Relaxed structures from a DFT study of a free-standing (100) film of 6 cation layers cut from polar orthorhombic (Pca21) HfO2; polar axis c, 1×2 cell, bare, doped with 2 Gd for Hf and 1 O vacancy per 51 Å² cell

They can include metastable forms, forms that only their symmetry keeps from distorting, and reference structures, such as a clean host or a free molecule. Many lattices were held, and may come from another functional. Learned potentials proposed many of the starting structures, and made any amorphous part.

A film (2 Gd, 22 Hf and 47 O atoms), relaxed in r2SCAN+rVV10:
71
Lattice="5.0147 0 0 0 10.0762 0 0 0 29.3" pbc="T T F"
O 2.462 2.403 6.99
O 2.467 7.449 6.988
O 0.013 0.061 7.189
O 0.016 5.103 7.178
Hf 1.277 3.686 7.921
Hf 1.28 8.723 7.927
Hf 3.7 1.236 8.106
Hf 3.704 6.275 8.099
O 4.773 2.793 8.793
O 4.778 7.828 8.801
O 2.391 4.95 9.026
O 2.387 9.989 9.042
O 2.363 2.447 9.576
O 2.367 7.486 9.57
O 4.742 0.356 9.91
O 4.746 5.389 9.896
Hf 3.684 3.711 10.502
Hf 3.682 8.749 10.507
Hf 1.3 1.211 10.823
Hf 1.296 6.251 10.812
O 0.296 2.94 11.407
O 0.296 7.982 11.415
O 2.651 4.974 11.785
O 2.656 10.011 11.809
O 2.673 2.461 12.142
O 2.673 7.503 12.13
O 0.307 0.452 12.585
O 0.302 5.484 12.563
Hf 1.32 3.714 13.129
Hf 1.326 8.755 13.136
Hf 3.667 6.244 13.447
Hf 3.667 1.206 13.468
O 4.666 2.984 14.017
O 4.675 8.02 14.026
O 2.32 4.98 14.447
O 2.317 10.019 14.493
O 2.296 2.46 14.744
O 2.308 7.504 14.718
O 4.676 0.481 15.222
O 4.672 5.505 15.191
Hf 3.668 3.715 15.742
Hf 3.675 8.771 15.754
Hf 1.324 1.197 16.12
Hf 1.302 6.264 16.064
O 0.325 2.981 16.655
O 0.317 8.035 16.66
O 2.665 5.005 17.032
O 2.698 10.041 17.142
O 2.694 7.539 17.304
O 2.743 2.474 17.363
O 0.298 5.455 17.819
O 0.317 0.506 17.886
Hf 1.358 3.707 18.332
Hf 1.391 8.823 18.425
Hf 3.663 6.294 18.6
Hf 3.643 1.198 18.826
O 4.833 7.914 19.307
O 4.891 2.931 19.542
O 2.306 5.062 19.542
O 2.285 10.064 19.788
O 2.39 7.498 19.883
O 2.425 2.604 19.951
O 4.595 0.429 20.543
O 4.515 5.646 20.567
Hf 3.527 3.952 21.056
Hf 1.268 6.308 21.093
Gd 3.848 8.633 21.132
Gd 0.968 1.731 21.317
O 2.119 4.868 22.147
O 0.709 7.892 22.103
O 4.401 2.773 22.312

A film (2 Gd, 22 Hf and 47 O atoms), relaxed in r2SCAN+rVV10:
71
Lattice="5.0147 0 0 0 10.0762 0 0 0 29.4" pbc="T T F"
O 2.461 2.439 7.016
O 2.478 7.506 7.038
O 0.013 0.1 7.225
O 0.023 5.152 7.204
Hf 1.282 3.73 7.946
Hf 1.283 8.774 7.973
Hf 3.701 1.283 8.137
Hf 3.718 6.322 8.136
O 4.774 2.838 8.82
O 4.796 7.868 8.863
O 2.409 4.991 9.033
O 2.393 10.037 9.084
O 2.361 2.495 9.601
O 2.381 7.532 9.63
O 4.75 0.399 9.944
O 4.762 5.426 9.923
Hf 3.68 3.761 10.528
Hf 3.687 8.805 10.556
Hf 1.303 1.262 10.856
Hf 1.282 6.313 10.856
O 0.29 2.979 11.443
O 0.282 8.029 11.487
O 2.632 5.03 11.786
O 2.657 10.067 11.846
O 2.685 2.518 12.16
O 2.665 7.562 12.211
O 0.306 0.498 12.624
O 0.283 5.527 12.597
Hf 1.323 3.773 13.146
Hf 1.327 8.814 13.2
Hf 3.669 1.266 13.499
Hf 3.686 6.32 13.507
O 4.675 3.034 14.079
O 4.712 8.06 14.127
O 2.36 5.035 14.435
O 2.327 10.073 14.518
O 2.262 2.529 14.726
O 2.338 7.554 14.847
O 4.671 0.505 15.255
O 4.714 5.576 15.25
Hf 3.619 3.839 15.732
Hf 3.702 8.802 15.864
Hf 1.33 1.227 16.087
Hf 1.25 6.432 16.225
O 0.109 2.878 16.807
O 0.343 8.164 16.822
O 2.747 0.077 17.107
O 2.59 5.105 17.082
O 2.609 2.613 17.208
O 2.725 7.644 17.55
O 0.173 5.465 17.857
O 0.503 0.574 17.963
Hf 1.306 3.795 18.333
Hf 3.796 1.506 18.463
Hf 1.58 9.052 18.729
Hf 3.648 6.319 18.835
O 0.106 7.727 19.479
O 3.167 0.014 19.612
O 4.883 2.915 19.572
O 2.219 5.092 19.626
O 2.358 2.53 19.717
O 2.608 7.666 20.244
O 0.766 9.997 20.585
O 4.423 5.46 20.691
Hf 4.224 8.781 20.915
Hf 3.423 3.762 20.981
Gd 1.029 1.894 21.477
Gd 1.249 6.254 21.457
O 4.002 2.19 22.062
O 1.774 4.083 22.064
O 4.937 7.762 22.384

A film (2 Gd, 22 Hf and 47 O atoms), relaxed in r2SCAN+rVV10:
71
Lattice="5.0147 0 0 0 10.0762 0 0 0 29.4" pbc="T T F"
O 2.55 2.426 7.008
O 2.55 7.462 7.015
O 0.1 0.081 7.206
O 0.1 5.12 7.211
Hf 1.366 3.702 7.948
Hf 1.364 8.742 7.948
Hf 3.787 1.255 8.124
Hf 3.788 6.293 8.131
O 4.859 2.811 8.82
O 4.861 7.849 8.822
O 2.474 4.968 9.061
O 2.474 10.007 9.056
O 2.447 2.466 9.589
O 2.451 7.503 9.601
O 4.827 0.374 9.926
O 4.827 5.415 9.935
Hf 3.763 3.73 10.527
Hf 3.77 8.768 10.528
Hf 1.383 1.232 10.837
Hf 1.382 6.271 10.848
O 0.383 2.965 11.432
O 0.385 8.004 11.435
O 2.736 4.992 11.828
O 2.737 10.031 11.816
O 2.761 2.483 12.142
O 2.763 7.52 12.168
O 0.391 0.472 12.599
O 0.391 5.517 12.609
Hf 1.406 3.736 13.149
Hf 1.412 8.773 13.157
Hf 3.747 1.229 13.472
Hf 3.755 6.27 13.497
O 4.738 3.018 14.035
O 4.758 8.047 14.05
O 2.399 5.007 14.51
O 2.405 10.039 14.48
O 2.359 2.485 14.711
O 2.387 7.523 14.769
O 4.743 0.5 15.238
O 4.761 5.558 15.261
Hf 3.731 3.766 15.752
Hf 3.766 8.763 15.78
Hf 1.396 1.233 16.08
Hf 1.414 6.281 16.162
O 0.367 3.002 16.67
O 0.456 8.095 16.693
O 2.76 10.063 17.056
O 2.762 2.524 17.238
O 2.758 5.016 17.173
O 2.878 7.522 17.389
O 0.433 0.481 17.946
O 0.404 5.628 17.928
Hf 1.396 3.796 18.393
Hf 1.513 8.768 18.377
Hf 3.749 1.364 18.572
Hf 3.73 6.219 18.932
O 4.749 3.039 19.282
O 2.542 0.032 19.564
O 0.015 8.091 19.644
O 2.278 2.422 19.711
O 2.331 4.992 19.823
O 2.56 7.638 19.954
O 4.643 5.523 20.676
O 4.47 0.919 20.94
Hf 1.436 1.162 21.132
Gd 3.588 3.607 21.097
Hf 3.682 9.029 21.088
Gd 1.056 6.906 21.413
O 1.941 9.493 21.985
O 1.876 2.657 22.259
O 4.407 7.823 22.392

A film (2 Gd, 22 Hf and 47 O atoms), relaxed in r2SCAN+rVV10:
71
Lattice="5.0147 0 0 0 10.0762 0 0 0 29.5" pbc="T T F"
O 2.679 1.629 7.002
O 2.683 6.675 6.986
O 0.207 4.349 7.227
O 0.206 9.392 7.24
Hf 1.424 2.867 7.905
Hf 1.429 7.905 7.9
Hf 3.897 5.534 8.138
Hf 3.898 0.498 8.153
O 2.668 4.088 8.75
O 2.665 9.128 8.761
O 4.989 2.041 9.073
O 4.99 7.079 9.066
O 2.46 1.68 9.619
O 2.464 6.715 9.594
O 4.789 4.705 9.975
O 4.788 9.749 10
Hf 3.586 3.144 10.515
Hf 3.58 8.178 10.509
Hf 1.068 0.89 10.909
Hf 1.069 5.923 10.884
O 2.288 4.378 11.388
O 2.299 9.428 11.408
O 0.011 2.446 11.846
O 0.015 7.488 11.84
O 2.55 2.005 12.245
O 2.546 7.042 12.198
O 0.254 0.078 12.727
O 0.244 5.1 12.674
Hf 1.459 3.53 13.175
Hf 1.473 8.566 13.168
Hf 3.967 1.32 13.609
Hf 3.971 6.352 13.559
O 2.76 4.779 14.029
O 2.752 9.829 14.076
O 0.019 2.861 14.548
O 0.016 7.912 14.539
O 2.496 7.438 14.82
O 2.482 2.408 14.902
O 4.791 5.518 15.324
O 4.771 0.508 15.447
Hf 3.571 3.962 15.83
Hf 3.573 8.972 15.824
Hf 1.077 6.753 16.219
Hf 1.064 1.755 16.303
O 2.271 5.19 16.693
O 2.308 0.195 16.762
O 4.977 3.271 17.22
O 0.044 8.34 17.209
O 2.585 7.85 17.433
O 2.511 2.853 17.549
O 0.222 5.902 17.941
O 0.317 0.969 18.261
Hf 1.519 9.359 18.474
Hf 1.444 4.389 18.556
Hf 3.893 2.232 18.931
Hf 4.031 7.203 18.87
O 2.761 5.68 19.337
O 2.652 0.648 19.515
O 0.044 8.85 19.83
O 0.101 3.527 19.885
O 2.546 8.2 20.054
O 2.545 3.294 20.174
O 4.999 6.399 20.53
Gd 1.387 1.683 21.094
Gd 3.576 4.961 21.24
O 4.264 1.416 21.339
Hf 3.685 9.568 21.264
Hf 1.152 7.662 21.593
O 1.848 9.76 22.023
O 2.102 6.125 22.328
O 4.536 8.342 22.514

A film (2 Gd, 22 Hf and 47 O atoms), relaxed in r2SCAN+rVV10:
71
Lattice="5.0147 0 0 0 10.0762 0 0 0 29.3" pbc="T T F"
O 2.487 2.377 6.995
O 2.486 7.418 6.988
O 0.038 0.037 7.189
O 0.035 5.072 7.184
Hf 1.299 3.657 7.927
Hf 1.303 8.695 7.927
Hf 3.726 1.209 8.109
Hf 3.723 6.246 8.103
O 4.796 2.766 8.804
O 4.798 7.8 8.798
O 2.409 4.923 9.034
O 2.413 9.961 9.038
O 2.385 2.421 9.58
O 2.387 7.458 9.571
O 4.769 0.328 9.913
O 4.761 5.364 9.904
Hf 3.704 3.683 10.51
Hf 3.703 8.723 10.506
Hf 1.327 1.183 10.825
Hf 1.313 6.228 10.816
O 0.319 2.911 11.418
O 0.32 7.961 11.41
O 2.663 4.945 11.794
O 2.676 9.983 11.799
O 2.708 2.431 12.145
O 2.691 7.474 12.131
O 0.334 0.435 12.594
O 0.311 5.455 12.568
Hf 1.338 3.685 13.126
Hf 1.348 8.735 13.135
Hf 3.683 6.221 13.449
Hf 3.709 1.191 13.488
O 4.688 7.996 14.005
O 4.687 2.973 14.051
O 2.31 4.972 14.459
O 2.369 9.995 14.47
O 2.297 2.449 14.717
O 2.295 7.477 14.717
O 4.661 5.517 15.224
O 4.731 0.446 15.272
Hf 3.631 3.741 15.736
Hf 3.678 8.694 15.749
Hf 1.398 1.178 16.113
Hf 1.314 6.27 16.097
O 0.315 8.014 16.677
O 0.154 2.901 16.775
O 2.616 4.995 17.097
O 2.821 9.985 17.057
O 2.604 2.596 17.237
O 2.733 7.437 17.343
O 0.251 5.46 17.865
O 0.824 0.766 18.087
Hf 1.302 3.723 18.368
Gd 3.803 1.337 18.541
Gd 1.31 8.761 18.52
Hf 3.622 6.21 18.72
O 4.52 7.911 19.424
O 4.937 2.937 19.656
O 2.262 5.011 19.69
O 2.404 2.476 20.095
O 2.279 7.526 20.327
O 4.694 0.205 20.389
O 4.618 5.401 20.544
Hf 0.945 1.51 21.127
Hf 3.57 3.812 21.175
Hf 3.756 8.703 21.171
Hf 1.182 6.209 21.371
O 2.243 0.009 21.543
O 4.995 7.604 22.241
O 4.775 2.626 22.252
O 2.283 4.878 22.312

A film (2 Gd, 22 Hf and 47 O atoms), relaxed in r2SCAN+rVV10:
71
Lattice="5.0147 0 0 0 10.0762 0 0 0 29.5" pbc="T T F"
O 2.456 2.391 7.03
O 2.454 7.422 7.024
O 0.006 0.045 7.216
O 0.003 5.078 7.223
Hf 1.268 3.666 7.967
Hf 1.271 8.704 7.957
Hf 3.696 1.216 8.138
Hf 3.692 6.254 8.14
O 4.768 2.77 8.843
O 4.768 7.808 8.828
O 2.378 4.932 9.079
O 2.384 9.968 9.063
O 2.354 2.429 9.614
O 2.36 7.464 9.609
O 4.738 0.33 9.933
O 4.736 5.37 9.943
Hf 3.67 3.691 10.547
Hf 3.679 8.727 10.538
Hf 1.286 1.192 10.853
Hf 1.292 6.229 10.855
O 0.299 7.963 11.437
O 0.274 2.912 11.465
O 2.641 4.95 11.845
O 2.641 9.991 11.819
O 2.659 2.444 12.175
O 2.676 7.476 12.176
O 0.289 0.424 12.609
O 0.291 5.462 12.608
Hf 1.302 3.692 13.176
Hf 1.327 8.738 13.158
Hf 3.664 1.199 13.498
Hf 3.662 6.21 13.503
O 4.691 7.975 14.045
O 4.65 2.969 14.096
O 2.287 4.972 14.52
O 2.322 10.007 14.486
O 2.248 2.455 14.751
O 2.315 7.492 14.768
O 4.664 0.455 15.253
O 4.662 5.481 15.263
Hf 3.605 3.684 15.812
Hf 3.683 8.743 15.755
Hf 1.309 6.254 16.107
Hf 1.321 1.192 16.15
O 0.334 8.07 16.677
O 0.102 2.847 16.86
O 2.69 9.946 17.086
O 2.69 5.021 17.16
O 2.598 2.48 17.301
O 2.681 7.496 17.437
O 0.323 5.659 17.854
O 0.528 0.46 17.958
Gd 1.314 3.806 18.534
Hf 1.328 8.739 18.451
Gd 3.665 1.139 18.665
Hf 3.69 6.298 18.728
O 4.713 7.955 19.379
O 2.333 9.93 19.83
O 2.595 5.018 19.87
O 2.34 7.47 20.221
O 2.557 2.464 20.341
O 4.998 4.984 20.368
O 4.82 0.225 20.649
Hf 3.695 8.762 21.194
Hf 1.285 6.161 21.327
Hf 1.414 1.055 21.362
Hf 3.622 3.876 21.363
O 0.104 2.623 21.856
O 4.917 7.405 22.058
O 2.491 9.87 22.411
O 2.452 5.031 22.476

A film (2 Gd, 22 Hf and 47 O atoms), relaxed in r2SCAN+rVV10:
71
Lattice="5.0147 0 0 0 10.0762 0 0 0 29.4" pbc="T T F"
O 2.486 2.372 7.039
O 2.487 7.413 7.019
O 0.036 0.031 7.23
O 0.035 5.064 7.214
Hf 1.298 3.653 7.966
Hf 1.304 8.688 7.963
Hf 3.725 6.24 8.133
Hf 3.727 1.202 8.151
O 4.798 2.759 8.844
O 4.798 7.793 8.834
O 2.411 4.919 9.068
O 2.413 9.954 9.076
O 2.387 2.415 9.629
O 2.383 7.454 9.598
O 4.767 5.353 9.929
O 4.769 0.321 9.955
Hf 3.709 3.679 10.548
Hf 3.698 8.715 10.542
Hf 1.319 6.217 10.844
Hf 1.321 1.178 10.871
O 0.315 2.903 11.465
O 0.316 7.947 11.451
O 2.667 4.939 11.824
O 2.669 9.976 11.841
O 2.7 7.47 12.147
O 2.705 2.427 12.205
O 0.322 0.423 12.637
O 0.314 5.443 12.588
Hf 1.339 3.683 13.171
Hf 1.344 8.723 13.16
Hf 3.709 1.189 13.541
Hf 3.691 6.215 13.478
O 4.718 2.938 14.113
O 4.69 7.99 14.069
O 2.326 4.964 14.48
O 2.344 10.003 14.522
O 2.282 7.483 14.703
O 2.314 2.449 14.795
O 4.684 5.469 15.214
O 4.717 0.437 15.33
Hf 3.664 3.71 15.814
Hf 3.623 8.73 15.761
Hf 1.346 6.204 16.088
Hf 1.374 1.212 16.192
O 0.193 7.963 16.799
O 0.109 2.8 16.909
O 2.698 5.001 17.068
O 2.783 9.999 17.164
O 2.548 2.587 17.346
O 2.57 7.553 17.251
O 0.405 5.437 17.794
O 0.728 0.541 18.125
Hf 1.276 8.734 18.346
Hf 1.368 3.833 18.495
Gd 3.837 1.426 18.672
Gd 3.724 6.377 18.711
O 4.689 8.286 19.455
O 4.966 3.055 19.713
O 2.262 5.126 19.807
O 2.438 2.589 20.236
O 2.263 7.866 20.156
O 4.634 0.515 20.625
O 4.722 5.545 20.659
Hf 3.75 8.942 21.217
Hf 0.993 1.689 21.34
Hf 3.6 4.029 21.275
Hf 1.262 6.459 21.357
O 2.235 0.164 21.804
O 5.006 7.814 22.216
O 4.844 2.909 22.378
O 2.386 5.218 22.381

A film (2 Gd, 22 Hf and 47 O atoms), relaxed in r2SCAN+rVV10:
71
Lattice="5.0147 0 0 0 10.0762 0 0 0 29.4" pbc="T T F"
O 4.899 5.313 7.02
O 2.336 7.675 7.011
O 4.929 0.298 7.177
O 2.444 2.737 7.402
Hf 1.135 4.134 8.027
Hf 3.617 6.504 8.019
Hf 1.168 9.014 7.952
Hf 3.72 1.464 8.296
O 4.772 7.924 8.763
O 0.012 2.847 8.975
O 2.362 0.11 9.064
O 2.589 5.062 9.116
O 0.088 5.377 9.632
O 2.414 7.589 9.603
O 4.832 0.27 9.81
O 2.836 2.409 10.286
Hf 3.744 8.781 10.562
Hf 4.013 3.999 10.678
Hf 1.285 1.177 10.798
Hf 1.435 6.305 10.869
O 0.352 8.008 11.42
O 0.391 2.839 11.551
O 2.718 10.051 11.776
O 2.615 4.923 11.879
O 2.707 7.496 12.215
O 0.07 5.507 12.27
O 0.484 0.436 12.569
Hf 1.359 8.774 13.219
Gd 3.675 1.198 13.515
Gd 1.157 3.873 13.451
Hf 3.7 6.259 13.59
O 4.153 3.28 13.897
O 4.726 8.011 14.087
O 2.403 5.141 14.713
O 2.226 9.967 14.661
O 2.376 7.527 14.856
O 2.158 2.454 14.969
O 4.864 5.412 15.151
O 4.668 0.447 15.328
Hf 3.586 3.718 15.861
Hf 3.662 8.799 15.886
Hf 1.36 6.274 16.219
Hf 1.303 1.139 16.253
O 0.216 2.943 16.724
O 0.303 8.017 16.753
O 2.667 4.979 17.22
O 2.681 9.998 17.253
O 2.576 2.434 17.598
O 2.645 7.484 17.567
O 0.258 5.462 17.879
O 0.269 0.398 17.977
Hf 1.226 3.734 18.495
Hf 1.272 8.746 18.549
Hf 3.641 1.17 18.872
Hf 3.652 6.195 18.855
O 4.72 2.85 19.444
O 4.73 7.87 19.452
O 2.322 4.917 19.768
O 2.337 9.962 19.806
O 2.376 7.424 20.321
O 2.393 2.369 20.373
O 4.749 5.275 20.527
O 4.748 0.241 20.578
Hf 3.683 3.718 21.254
Hf 3.68 8.755 21.262
Hf 1.253 6.163 21.419
Hf 1.261 1.119 21.458
O 0.002 2.557 22.177
O 5.01 7.574 22.17
O 2.449 4.901 22.359
O 2.442 9.905 22.389

A film (2 Gd, 22 Hf and 47 O atoms), relaxed in r2SCAN+rVV10:
71
Lattice="5.0147 0 0 0 10.0762 0 0 0 29.4" pbc="T T F"
O 2.375 7.47 7.012
O 2.313 2.456 7.092
O 4.899 0.081 7.223
O 4.9 5.108 7.21
Hf 1.18 8.748 7.944
Hf 1.112 3.721 8.031
Hf 3.583 1.26 8.148
Hf 3.597 6.303 8.132
O 4.61 2.809 8.943
O 4.73 7.805 8.872
O 2.304 10 9.013
O 2.294 4.992 9.056
O 2.312 7.52 9.599
O 2.133 2.511 9.681
O 4.628 0.387 9.926
O 4.698 5.316 9.921
Hf 3.583 8.811 10.541
Hf 3.471 3.776 10.581
Hf 1.163 6.332 10.821
Hf 1.06 1.318 10.943
O 0.241 8.089 11.436
O 2.491 0.044 11.772
O 4.827 2.786 11.763
O 2.521 5.104 11.82
O 2.366 2.553 12.196
O 2.632 7.626 12.168
O 0.137 5.698 12.533
O 0.104 0.363 12.667
Hf 1.28 8.83 13.18
Hf 3.528 1.401 13.304
Gd 1.115 3.924 13.41
Hf 3.618 6.456 13.508
O 4.67 8.102 14.127
O 2.297 0.185 14.464
O 4.915 2.195 14.653
O 2.548 5.152 14.659
O 2.186 7.613 14.791
O 2.522 2.675 14.877
O 4.963 5.302 15.141
Hf 3.732 3.877 15.981
Gd 3.603 8.909 15.961
Hf 1.342 1.597 16.104
Hf 1.373 6.31 16.185
O 0.303 7.91 16.832
O 0.395 3.182 16.902
O 2.398 0.223 17.201
O 2.756 5.161 17.222
O 4.963 0.395 17.378
O 2.705 2.643 17.56
O 2.625 7.658 17.698
O 0.336 5.51 17.919
Hf 1.144 9.006 18.392
Hf 3.656 1.216 18.736
Hf 1.307 3.907 18.668
Hf 3.746 6.354 18.807
O 4.916 2.693 19.42
O 0.006 7.77 19.509
O 2.56 9.859 19.687
O 2.718 4.894 19.784
O 0.048 0.116 20.169
O 2.553 2.345 20.318
O 0.209 5.014 20.504
O 2.748 7.298 20.532
Hf 3.944 3.614 21.22
Hf 3.994 8.702 21.203
Hf 1.47 1.011 21.311
Hf 1.547 6.076 21.506
O 0.169 2.318 22.119
O 0.28 7.53 22.184
O 2.754 9.923 22.264
O 2.754 4.769 22.388

A film (2 Gd, 22 Hf and 47 O atoms), relaxed in r2SCAN+rVV10:
71
Lattice="5.0147 0 0 0 10.0762 0 0 0 29.4" pbc="T T F"
O 2.487 2.273 7.033
O 2.484 7.281 6.98
O 0.03 4.946 7.2
O 0.043 10.008 7.211
Hf 1.304 8.564 7.921
Hf 1.283 3.538 7.961
Hf 3.727 1.092 8.133
Hf 3.717 6.129 8.11
O 4.787 7.689 8.813
O 4.785 2.653 8.868
O 2.416 4.797 9.042
O 2.444 9.814 8.994
O 2.352 2.294 9.632
O 2.363 7.34 9.558
O 4.765 0.225 9.948
O 4.768 5.243 9.914
Hf 3.674 3.587 10.529
Hf 3.674 8.623 10.498
Hf 1.291 6.139 10.831
Hf 1.246 1.133 10.906
O 0.299 7.865 11.439
O 0.246 2.826 11.534
O 2.661 4.873 11.798
O 2.615 9.91 11.776
O 2.73 7.402 12.087
O 2.67 2.37 12.195
O 0.315 5.38 12.592
O 0.257 0.334 12.7
Hf 1.397 8.65 13.107
Hf 1.356 3.649 13.197
Hf 3.676 6.153 13.465
Hf 3.644 1.173 13.562
O 4.835 7.886 14.156
O 4.911 2.736 14.308
O 2.328 4.944 14.45
O 2.252 9.946 14.464
O 2.449 7.501 14.619
O 2.465 2.544 14.723
O 4.604 5.403 15.2
O 4.235 0.516 15.54
Hf 3.765 8.676 15.703
Hf 3.669 3.763 15.87
Gd 1.18 1.335 16.016
Gd 1.314 6.327 16.105
O 0.426 8.328 16.763
O 0.142 3.083 17.082
O 2.782 5.037 17.262
O 2.659 2.468 17.527
O 2.831 7.809 17.462
O 0.481 0.552 18.016
O 0.329 5.599 18.061
Hf 1.453 3.904 18.541
Hf 1.328 8.885 18.561
Hf 4.011 1.611 18.824
Hf 3.723 6.418 18.834
O 2.84 0.024 19.217
O 4.851 8.015 19.535
O 0.065 3.058 19.801
O 2.38 5.224 19.815
O 2.573 2.69 20.305
O 2.387 7.78 20.26
O 4.96 0.544 20.55
O 4.715 5.609 20.652
Hf 3.699 9.169 21.111
Hf 1.137 1.78 21.445
Hf 3.617 4.147 21.39
Hf 1.181 6.63 21.413
O 2.414 0.343 22.042
O 4.954 8.004 22.185
O 4.895 2.982 22.42
O 2.318 5.302 22.396

A film (2 Gd, 22 Hf and 47 O atoms), relaxed in r2SCAN+rVV10:
71
Lattice="5.0147 0 0 0 10.0762 0 0 0 29.5" pbc="T T F"
O 4.911 5.721 7.01
O 4.777 0.409 7.157
O 2.237 2.814 7.207
O 2.343 7.995 7.383
Hf 1.068 4.361 7.882
Hf 1.033 9.342 8.139
Hf 3.552 1.686 8.178
Hf 3.672 6.76 8.214
O 4.79 3.141 8.717
O 2.621 5.178 8.848
O 2.471 0.185 9.217
O 4.936 8.075 9.19
O 0.089 5.517 9.589
O 4.977 0.508 9.742
O 2.611 2.583 9.942
O 2.579 7.641 10.126
Hf 3.83 4.134 10.452
Hf 3.768 9.239 10.718
Hf 1.326 1.417 10.97
Hf 1.114 6.615 10.977
O 0.123 2.944 11.42
O 2.371 5.062 11.617
O 4.641 7.792 11.896
O 2.309 9.94 11.977
O 4.852 5.238 12.083
O 4.781 0.381 12.327
O 2.288 2.403 12.632
O 1.808 7.101 13.011
Hf 1.076 3.975 13.121
Hf 3.634 6.297 13.28
Gd 0.905 9.007 13.571
Hf 3.52 1.257 13.704
O 4.817 2.767 14.1
O 2.567 4.876 14.342
O 0.013 5.228 14.666
O 3.969 7.72 14.661
O 2.46 9.969 14.877
O 4.924 0.368 15.175
O 2.602 2.39 15.309
Hf 3.916 3.843 15.731
Gd 1.519 6.233 15.961
Hf 3.927 8.996 16.249
Hf 1.409 1.195 16.397
O 0.737 8.191 16.562
O 0.232 2.836 16.842
O 2.792 4.83 17.154
O 2.675 10.041 17.446
O 2.923 7.48 17.54
O 0.278 5.406 17.625
O 0.137 0.146 17.904
O 2.415 2.283 18.036
Hf 1.196 3.783 18.533
Hf 1.425 8.636 18.542
Hf 3.76 6.059 18.778
Hf 3.686 1.085 19.056
O 4.904 7.697 19.391
O 4.906 2.645 19.557
O 2.535 4.729 19.754
O 2.387 9.81 19.923
O 0.015 5.047 20.316
O 2.534 7.259 20.252
O 4.866 0.07 20.681
O 2.703 2.108 20.767
Hf 3.949 3.554 21.328
Hf 3.825 8.552 21.278
Hf 1.453 5.982 21.353
Hf 1.422 0.879 21.62
O 0.138 7.32 22.115
O 0.249 2.426 22.299
O 2.723 4.843 22.338
O 2.582 9.585 22.49
